Relaxed structures: Li4SrSe2I2

In Li4SrSe2I2, every I atom was replaced by Cl or Br. Each began in the structure of Li4SrSe2I2, and the atoms and the lattice relaxed within its symmetry.

Li4SrSe2Br2 (P4/mmm), held on the lattice of Li4SrSe2I2, relaxed in PBEsol (Quantum ESPRESSO):
{"group": "P4/mmm", "cell": {"a": 4.682, "c": 11.253}, "sites": [["Br", "1a", 0, 0, 0], ["Br", "1b", 0, 0, 0.5], ["Li", "4i", 0, 0.5, 0.1574], ["Se", "2h", 0.5, 0.5, 0.233], ["Sr", "1d", 0.5, 0.5, 0.5]]}
